Relaxed surfaces of Mn5Sc2S8 (I-4m2)

Miller indices refer to the conventional cell with roughly a = 7.8 Å, c = 11.1 Å. A slab's termination, or an adsorbate's site, needn't be the most stable one. Unless it was free, the lattice is the bulk crystal's, which may come from another functional.

A (101) slab (20 Mn, 32 S and 8 Sc atoms), relaxed in r2SCAN with the first 16 atoms held:
60
Lattice="7.8292 0 0 0 13.6734 0 0 0 27.8645" pbc="T T F"
S 0.002 0.033 13.869
S 1.918 3.393 13.9
S 5.911 3.401 13.889
S 3.916 6.869 13.869
S 1.997 10.238 13.889
S 5.832 10.23 13.9
S 3.922 0.055 13.996
S 0.007 6.892 13.996
Mn 0 4.595 14.731
Mn 3.915 11.432 14.731
Mn 1.878 1.104 14.807
Mn 5.976 1.145 14.805
Sc 3.915 4.629 14.755
Mn 5.793 7.941 14.807
Mn 2.061 7.981 14.805
Sc 0 11.465 14.755
S 7.826 4.423 7.316
S 3.912 11.259 7.316
S 1.97 1.031 7.362
S 5.879 0.981 7.383
S 1.964 7.817 7.382
S 5.885 7.868 7.362
Sc 7.826 2.169 8.311
Sc 3.911 9.006 8.311
Mn 3.919 1.699 8.425
Mn 0.004 8.536 8.425
Mn 1.51 5.776 8.48
Mn 6.398 5.868 8.475
Mn 5.424 12.613 8.481
Mn 2.484 12.705 8.475
S 0.002 2.209 10.728
S 3.91 2.362 10.702
S 1.995 5.703 10.736
S 5.821 5.696 10.705
S 3.916 9.046 10.728
S 7.825 9.198 10.702
S 1.906 12.533 10.705
S 5.909 12.539 10.736
Mn 5.971 3.444 11.456
Mn 1.84 3.457 11.494
Sc 7.817 6.818 11.542
Mn 2.056 10.28 11.456
Mn 5.754 10.294 11.494
Sc 3.902 13.654 11.541
S 2.108 1.33 17.072
S 5.705 1.332 17.067
S 3.911 4.446 17.11
S 1.79 8.169 17.067
S 6.022 8.167 17.072
S 7.826 11.282 17.11
S -0.001 4.694 17.355
S 3.914 11.53 17.355
Mn 2.241 5.981 17.872
Mn 5.563 5.987 17.887
Mn 1.648 12.824 17.887
Mn 6.156 12.817 17.872
Sc 7.819 2.065 18.001
Sc 3.905 8.902 18.001
S 7.81 0.07 19.466
S 3.896 6.907 19.466
